Relaxed structures from a DFT study of C on Ga's site at the As core of the 90° Shockley partial in GaAs (F-43m)

They can include metastable forms and reference structures, such as a clean host or a free molecule. Learned potentials proposed many of the starting structures, and made any amorphous part.

The defect in the dipole's cell (As288CGa287, charge -2, net moment 1 μB), relaxed in r2SCAN:
576
Lattice="19.6274 -19.6999 0.0151 21.968 19.6999 -0.0305 0 0 16.0337" pbc="T T T"
As 22.629 -13.539 0.007
Ga 17.965 -12.772 0.008
As 10.987 -10.316 0.014
As 17.954 -10.3 0.007
As 24.888 -10.231 0.001
Ga 20.278 -9.461 0.006
As 20.323 -6.998 0.008
As 27.216 -6.981 0.001
Ga 15.705 -6.163 0
Ga 22.643 -6.161 0.005
Ga 29.52 -6.186 0.012
Ga 8.607 -6.132 0.013
As 36.226 -3.845 -0.008
As 8.514 -3.671 0.015
As 15.837 -3.702 -0.003
As 22.764 -3.703 0.008
As 29.585 -3.749 0.019
Ga 3.817 -2.866 0.009
Ga 18.198 -2.882 0.004
Ga 25.083 -2.864 0
Ga 38.399 -2.855 -0.003
As 18.534 -0.436 0.004
As 25.363 -0.413 0.002
C 35.936 0.276 -0.001
Ga 1.104 0.415 0.007
Ga 20.856 0.413 -0.008
As 35.533 2.399 -0.005
As 21.139 2.863 0.001
As 28.108 2.853 0.01
As 14.362 2.998 -0.008
Ga 16.645 3.747 0.001
Ga 23.471 3.701 0.003
As 30.579 6.09 0.024
As 16.716 6.182 0.002
As 23.583 6.159 -0.001
Ga 32.94 6.871 -0.011
Ga 19.01 6.989 -0.005
Ga 25.913 6.977 0.004
As 19.03 9.435 -0.007
As 25.95 9.439 -0.005
Ga 14.433 10.22 0.018
Ga 21.325 10.267 -0.011
Ga 28.279 10.255 0.003
As 14.407 12.654 0.048
As 21.287 12.723 -0.019
As 28.254 12.721 -0.012
Ga 16.697 13.432 -0.009
Ga 23.589 13.545 -0.019
Ga 31.874 -2.94 0.091
As 3.449 -0.415 0.073
Ga 7.915 0.397 0.056
Ga 30.519 3.604 0.051
As 32.296 -0.552 0.26
Ga 13.892 0.614 0.274
Ga 11.647 0.608 1.307
As 34.928 -0.398 1.633
Ga 12.186 -6.07 1.94
As 12.249 -3.583 1.852
Ga 35.183 -2.857 1.945
As 10.972 2.932 1.897
Ga 8.716 7.032 1.945
As 21.932 19.273 1.944
As 17 -16.824 2.024
Ga 19.299 -15.994 2.015
As 19.171 -13.545 2.01
As 26.057 -13.496 1.988
Ga 14.456 -12.806 2.007
Ga 21.476 -12.719 2.008
As 14.465 -10.31 2.002
As 21.444 -10.266 2.008
As 28.328 -10.234 1.988
Ga 16.796 -9.463 2.012
Ga 30.641 -9.465 1.998
Ga 9.828 -9.424 2.018
Ga 23.747 -9.431 2.007
As 16.842 -6.99 2.019
As 23.778 -6.981 2.008
As 30.648 -7.035 2.002
As 9.839 -6.923 2.011
Ga 19.18 -6.168 2.015
Ga 26.085 -6.167 2.002
As 5.035 -3.67 2.02
As 19.308 -3.707 2.024
As 26.174 -3.715 2.002
Ga 21.646 -2.868 2.014
Ga 28.479 -2.914 2.003
Ga 14.693 -2.822 1.982
As 28.732 -0.465 1.96
As 21.924 -0.415 2.023
Ga 17.505 0.4 2.038
Ga 24.256 0.431 2.002
Ga 39.225 0.426 1.958
As 4.247 2.875 1.997
As 17.718 2.859 2.006
As 24.611 2.876 2.014
Ga 34.169 3.368 1.985
Ga 20.021 3.69 2.01
Ga 26.982 3.685 2.025
Ga 6.5 3.761 1.96
Ga 13.214 3.822 1.97
As 34.118 5.938 1.958
As 20.132 6.147 2.001
As 13.274 6.243 1.999
As 27.076 6.151 2.013
Ga 29.432 6.936 2.032
Ga 15.58 6.986 2.005
Ga 22.44 6.985 2.004
As 15.59 9.42 2.011
As 22.478 9.445 1.995
As 29.464 9.425 2.008
Ga 17.883 10.233 2.003
Ga 24.792 10.273 1.998
As 17.851 12.674 2
As 24.769 12.734 1.989
Ga 20.119 13.543 1.976
Ga 27.087 13.568 1.994
As 20.005 16.004 1.956
Ga 22.287 16.82 1.964
Ga 32.929 -6.185 2.078
As 32.913 -3.735 2.14
Ga 7.356 -2.797 2.061
As 15.213 -0.409 2.064
Ga 4.655 0.424 2.059
As 31.691 2.706 2.065
As 7.039 -0.341 2.201
Ga 31.07 0.285 2.216
As 11.757 -0.367 3.637
Ga 35.932 0.402 3.777
Ga 11.2 -2.76 3.912
Ga 27.667 0.391 3.948
Ga 9.862 3.808 3.926
As 9.853 6.241 3.942
As 20.447 -16.828 4.019
Ga 22.738 -15.998 4.022
As 15.689 -13.545 4.014
As 22.624 -13.546 4.013
Ga 18.008 -12.723 4.015
Ga 24.915 -12.717 4.007
As 10.994 -10.314 4.007
As 17.981 -10.265 4.013
As 24.876 -10.271 4.008
Ga 27.172 -9.465 3.997
Ga 13.309 -9.42 3.996
Ga 20.299 -9.443 4.013
As 20.339 -6.987 4.014
As 27.175 -7.034 4.005
As 13.331 -6.923 3.98
Ga 29.486 -6.309 4.002
Ga 22.654 -6.153 4.012
Ga 15.686 -6.127 4.022
Ga 8.684 -6.017 4.021
As 29.484 -3.9 3.989
As 15.784 -3.658 4.035
As 22.774 -3.699 4.014
As 36.262 -3.737 3.972
As 8.709 -3.505 4.028
Ga 3.792 -2.875 4.009
Ga 18.168 -2.861 4.028
Ga 25.092 -2.871 4.008
As 3.441 -0.421 4.003
As 25.352 -0.419 4.005
As 38.245 -0.437 3.989
Ga 1.113 0.415 3.972
As 28.151 2.823 4.025
As 35.462 2.822 4.006
As 14.284 2.867 3.959
As 21.146 2.868 4.018
As 7.578 3.001 3.991
Ga 16.582 3.676 4.003
Ga 23.477 3.706 4.016
Ga 37.765 3.703 3.983
As 16.686 6.13 4.005
As 30.602 6.063 4.044
As 23.593 6.169 4.009
Ga 32.957 6.872 3.972
Ga 12.144 7.031 4.001
Ga 18.987 6.954 4.005
Ga 25.924 6.996 4.01
As 19.022 9.404 4.001
As 12.14 9.459 4.005
As 25.972 9.465 4.002
Ga 14.448 10.221 4.013
Ga 21.314 10.256 3.995
Ga 28.307 10.3 4.002
As 14.436 12.652 4.032
As 21.28 12.714 3.982
As 28.313 12.785 3.994
Ga 16.703 13.513 3.99
Ga 23.58 13.537 3.988
As 23.465 15.992 3.974
Ga 18.89 16.808 3.986
As 18.51 -0.415 4.095
Ga 14.056 0.391 4.051
Ga 20.852 0.416 4.06
Ga 30.594 3.564 4.081
Ga 31.706 -3.021 4.16
Ga 8.074 0.611 4.289
As 31.19 -0.628 4.626
Ga 10.311 0.598 5.331
As 28.924 -0.599 5.79
As 34.865 -0.475 5.773
As 10.942 2.925 5.907
As 16.979 -16.825 6.023
Ga 19.282 -15.996 6.026
As 19.174 -13.54 6.023
As 26.049 -13.5 6.027
Ga 14.513 -12.716 6.017
Ga 21.479 -12.721 6.022
As 21.445 -10.265 6.02
As 14.493 -10.246 6.005
As 28.319 -10.25 6.003
Ga 30.621 -9.464 6.027
Ga 9.831 -9.425 6.014
Ga 16.824 -9.433 6.017
Ga 23.747 -9.435 6.013
As 16.866 -6.972 6.013
As 23.776 -6.985 6.017
As 30.62 -7.037 6.031
As 9.839 -6.925 6.021
Ga 19.201 -6.157 6.02
Ga 26.085 -6.185 6.014
Ga 12.183 -6.07 6.005
As 5.005 -3.696 6.01
As 19.333 -3.702 6.019
As 26.164 -3.739 6.017
As 12.235 -3.579 6.006
Ga 28.471 -2.999 5.984
Ga 21.674 -2.865 6.025
Ga 35.113 -2.934 5.964
Ga 7.314 -2.818 6.012
As 22.004 -0.418 6.04
Ga 24.334 0.432 6.037
Ga 39.357 0.43 5.977
As 4.236 2.876 6.018
As 17.692 2.858 6.017
As 24.627 2.882 6.019
Ga 13.233 3.719 5.972
Ga 20.008 3.685 6.016
Ga 26.992 3.69 6.005
Ga 34.253 3.667 6.021
Ga 6.501 3.758 6.022
As 20.123 6.145 6.013
As 34.165 6.131 5.999
As 13.258 6.17 5.991
As 27.083 6.156 6.012
Ga 8.714 7.012 5.965
Ga 15.56 6.961 6.005
Ga 22.433 6.982 6.007
Ga 29.435 6.957 6.022
As 15.584 9.401 6.01
As 22.471 9.441 6.002
As 29.464 9.439 6.007
Ga 17.877 10.227 5.996
Ga 24.786 10.265 6.002
As 17.855 12.671 5.981
As 24.756 12.723 5.994
Ga 20.135 13.522 5.995
Ga 27.073 13.55 5.99
As 20.044 15.974 5.986
Ga 22.316 16.822 5.99
As 22.052 19.284 5.99
Ga 32.923 -6.279 6.054
As 32.899 -3.855 6.09
Ga 14.646 -2.792 6.062
As 6.751 -0.405 6.09
Ga 4.466 0.41 6.052
Ga 17.32 0.412 6.088
As 31.926 2.8 6.097
As 14.927 -0.339 6.205
Ga 32.625 0.408 6.293
As 10.197 -0.394 7.641
Ga 35.959 0.362 7.792
Ga 10.82 -2.784 7.914
Ga 9.875 3.775 7.928
As 20.435 -16.826 8.038
Ga 22.725 -15.996 8.034
As 15.684 -13.545 8.026
As 22.631 -13.537 8.029
Ga 18.004 -12.719 8.029
Ga 24.912 -12.671 8.02
As 10.992 -10.27 8.032
As 17.98 -10.257 8.027
As 24.891 -10.228 8.02
Ga 13.323 -9.43 8.014
Ga 20.3 -9.436 8.026
Ga 27.196 -9.419 8.007
As 13.365 -6.955 7.991
As 20.344 -6.976 8.029
As 27.224 -6.973 8.02
Ga 29.531 -6.175 8.035
Ga 8.608 -6.135 8.032
Ga 15.714 -6.149 8.021
Ga 22.665 -6.146 8.027
As 36.262 -3.801 7.955
As 8.511 -3.672 8.034
As 15.843 -3.691 8.017
As 22.798 -3.687 8.03
As 29.597 -3.722 8.029
Ga 3.822 -2.868 8.036
Ga 18.205 -2.874 8.027
Ga 25.129 -2.854 8.028
As 18.545 -0.428 8.028
As 25.557 -0.415 7.977
As 38.261 -0.444 7.955
Ga 20.872 0.415 8.023
Ga 27.979 0.41 7.973
As 35.45 2.798 8.002
As 7.633 2.879 8.002
As 21.143 2.867 8.019
As 28.2 2.859 7.987
As 14.358 2.998 8.009
Ga 23.475 3.707 8.016
Ga 37.753 3.693 8.005
Ga 16.64 3.751 8.018
As 30.609 6.098 8.019
As 9.844 6.211 7.965
As 16.711 6.187 8.016
As 23.584 6.165 8.015
Ga 32.948 6.938 8.007
Ga 12.14 6.995 7.995
Ga 19.003 6.997 8.014
Ga 25.917 6.979 8.013
As 12.137 9.427 8.007
As 19.025 9.444 8.012
As 25.951 9.441 8.009
Ga 14.445 10.196 8.017
Ga 21.325 10.266 8.009
Ga 28.28 10.261 8.012
As 14.432 12.622 8.034
As 21.291 12.717 8.005
As 28.252 12.726 8.003
Ga 16.709 13.464 7.98
Ga 23.591 13.544 8.004
As 23.489 15.997 8.001
Ga 18.875 16.794 7.978
As 3.473 -0.416 8.11
Ga 1.14 0.417 8.068
Ga 7.903 0.394 8.078
Ga 30.61 3.608 8.059
Ga 31.926 -3.021 8.154
Ga 13.884 0.614 8.291
As 32.521 -0.635 8.545
Ga 11.641 0.607 9.324
As 34.779 -0.632 9.679
As 12.248 -3.581 9.871
As 10.971 2.931 9.915
As 16.966 -16.835 10.036
Ga 19.271 -15.997 10.04
As 19.169 -13.543 10.033
As 26.053 -13.499 10.009
Ga 14.467 -12.767 10.03
Ga 21.476 -12.717 10.031
As 14.472 -10.28 10.026
As 21.452 -10.26 10.029
As 28.315 -10.242 10.01
Ga 30.619 -9.473 10.024
Ga 16.805 -9.446 10.033
Ga 23.756 -9.421 10.029
As 16.852 -6.976 10.039
As 23.799 -6.968 10.03
As 30.617 -7.045 10.036
As 9.841 -6.922 10.035
Ga 19.191 -6.158 10.034
Ga 12.188 -6.068 9.964
Ga 26.109 -6.143 10.027
As 5.031 -3.671 10.05
As 19.327 -3.697 10.041
As 26.229 -3.689 10.032
Ga 35.141 -3.044 9.972
Ga 21.671 -2.858 10.031
Ga 14.691 -2.819 10
As 22.002 -0.411 10.021
Ga 24.375 0.421 9.99
Ga 39.241 0.408 10.012
As 4.247 2.872 10.021
As 17.716 2.866 10.022
As 24.637 2.875 10.008
Ga 34.128 3.53 10.004
Ga 20.02 3.697 10.023
Ga 27.007 3.674 10.009
Ga 6.498 3.759 9.981
Ga 13.213 3.822 9.987
As 34.109 6.04 10.002
As 27.09 6.145 10.009
As 13.273 6.241 10.017
As 20.13 6.154 10.017
Ga 8.709 7.026 9.966
Ga 15.58 6.986 10.023
Ga 22.439 6.99 10.02
Ga 29.439 6.952 10.025
As 15.588 9.418 10.029
As 22.475 9.449 10.018
As 29.466 9.436 10.014
Ga 17.873 10.252 10.018
Ga 24.791 10.273 10.015
As 17.834 12.699 10.016
As 24.766 12.734 10.013
Ga 20.119 13.527 10.006
Ga 27.085 13.567 10.016
As 20.013 15.975 9.995
Ga 22.286 16.817 9.997
As 21.947 19.271 10.008
Ga 9.832 -9.423 10.05
Ga 32.926 -6.329 10.074
As 32.915 -3.929 10.148
Ga 28.549 -2.883 10.053
Ga 7.353 -2.8 10.085
As 15.21 -0.406 10.079
As 28.931 -0.441 10.052
Ga 4.648 0.421 10.104
Ga 17.5 0.406 10.052
As 31.7 2.776 10.103
As 7.035 -0.343 10.23
Ga 31.265 0.339 10.383
As 11.758 -0.368 11.653
Ga 11.2 -2.76 11.932
As 38 -0.456 11.923
Ga 9.863 3.807 11.944
As 20.447 -16.83 12.034
Ga 22.738 -15.994 12.04
As 15.65 -13.592 12.03
As 22.628 -13.539 12.034
Ga 17.977 -12.749 12.033
Ga 24.92 -12.702 12.028
As 17.968 -10.285 12.032
As 24.892 -10.25 12.029
Ga 20.29 -9.452 12.032
Ga 13.306 -9.425 12.028
Ga 27.19 -9.425 12.02
As 20.342 -6.991 12.032
As 27.218 -6.981 12.032
As 13.331 -6.927 12.003
Ga 29.524 -6.19 12.043
Ga 15.685 -6.129 12.041
Ga 22.66 -6.149 12.031
Ga 8.685 -6.019 12.044
As 22.796 -3.693 12.03
As 8.71 -3.507 12.049
Ga 3.782 -2.876 12.041
Ga 18.169 -2.86 12.038
Ga 25.122 -2.857 12.033
As 25.432 -0.408 12.023
Ga 1.076 0.407 12.043
Ga 20.87 0.414 12.043
Ga 27.774 0.42 12.029
As 35.357 2.743 11.989
As 14.286 2.868 11.975
As 21.154 2.867 12.022
As 28.133 2.863 12.038
As 7.581 3 12.009
Ga 37.689 3.641 11.995
Ga 16.582 3.682 12.02
Ga 23.488 3.701 12.017
As 16.685 6.137 12.026
As 9.852 6.239 11.96
As 23.598 6.164 12.017
Ga 32.954 6.859 12.042
Ga 12.142 7.029 12.019
Ga 18.985 6.962 12.02
Ga 25.931 6.987 12.015
As 19.015 9.414 12.015
As 12.138 9.455 12.022
As 25.974 9.458 12.013
Ga 14.451 10.202 12.043
Ga 21.309 10.261 12.022
Ga 28.308 10.295 12.019
As 21.268 12.72 12.021
As 28.314 12.78 12.012
Ga 16.683 13.517 12.025
Ga 23.571 13.537 12.013
As 23.452 15.992 12.01
Ga 18.847 16.821 11.986
As 10.995 -10.322 12.052
As 29.598 -3.752 12.057
As 15.785 -3.659 12.05
As 36.226 -3.736 12.051
Ga 31.881 -2.922 12.134
As 3.416 -0.423 12.051
As 18.521 -0.415 12.095
Ga 35.501 0.271 12.075
Ga 14.056 0.392 12.067
Ga 30.533 3.647 12.092
As 30.583 6.117 12.051
As 14.433 12.621 12.066
As 32.444 -0.57 12.293
Ga 8.08 0.61 12.31
Ga 10.317 0.6 13.348
As 10.946 2.926 13.924
As 16.966 -16.843 14.006
Ga 19.276 -16.01 14.028
As 19.158 -13.556 14.037
As 26.054 -13.495 14.043
Ga 14.445 -12.814 14.039
Ga 21.468 -12.725 14.038
As 14.464 -10.317 14.026
As 21.443 -10.267 14.037
As 28.325 -10.24 14.018
Ga 16.794 -9.474 14.034
Ga 9.83 -9.43 14.045
Ga 23.748 -9.426 14.03
Ga 30.625 -9.447 14.037
As 16.85 -7.003 14.029
As 23.787 -6.973 14.035
As 30.634 -7.018 14.047
As 9.839 -6.929 14.044
Ga 19.186 -6.175 14.032
Ga 12.182 -6.073 14.025
Ga 26.097 -6.148 14.034
As 5.008 -3.702 14.029
As 19.321 -3.715 14.028
As 26.207 -3.697 14.042
As 12.237 -3.581 14.023
Ga 21.661 -2.874 14.029
Ga 28.519 -2.88 14.049
Ga 7.315 -2.818 14.03
As 21.981 -0.425 14.034
As 28.84 -0.443 14.046
Ga 24.302 0.43 14.017
Ga 39.108 0.397 13.95
As 4.243 2.878 14.03
As 17.696 2.858 14.03
As 24.612 2.88 14.031
Ga 13.236 3.718 13.989
Ga 20.015 3.682 14.024
Ga 26.969 3.701 14.036
Ga 6.506 3.763 14.036
As 20.127 6.142 14.023
As 13.261 6.168 14.007
As 27.073 6.163 14.03
Ga 8.718 7.02 13.979
Ga 15.561 6.964 14.032
Ga 22.438 6.975 14.021
As 15.58 9.405 14.048
As 22.473 9.435 14.019
As 29.459 9.442 14.031
Ga 17.874 10.227 14.018
Ga 24.789 10.257 14.017
As 17.84 12.67 14.01
As 24.757 12.716 14.01
Ga 27.073 13.543 14.009
Ga 20.105 13.553 14.025
As 19.985 16.019 14.02
Ga 22.271 16.833 14.013
As 21.888 19.283 14.02
Ga 32.935 -6.246 14.079
As 32.933 -3.832 14.121
Ga 14.647 -2.793 14.076
Ga 35.143 -2.842 14.093
As 6.756 -0.405 14.11
Ga 4.474 0.412 14.071
Ga 17.326 0.411 14.093
As 31.665 2.721 14.095
Ga 34.127 3.347 14.053
As 34.116 5.927 14.054
Ga 29.422 6.963 14.052
As 14.931 -0.34 14.218
Ga 31.226 0.258 14.206
As 34.812 -0.393 14.415
As 10.207 -0.393 15.655
Ga 10.824 -2.784 15.929
Ga 9.878 3.778 15.943
As 20.438 -16.826 16.038
Ga 22.728 -15.996 16.042
As 15.638 -13.642 16.039
Ga 24.911 -12.673 16.034
Ga 13.31 -9.458 16.027
Ga 27.192 -9.423 16.022
As 13.359 -6.976 16.006
As 37.924 -0.333 16.012
Ga 27.692 0.416 15.993
As 7.636 2.881 16.016
Ga 37.753 3.577 16.009
As 9.846 6.213 15.978
Ga 12.143 6.995 16.007
As 12.138 9.426 16.014
As 23.482 16 16.003
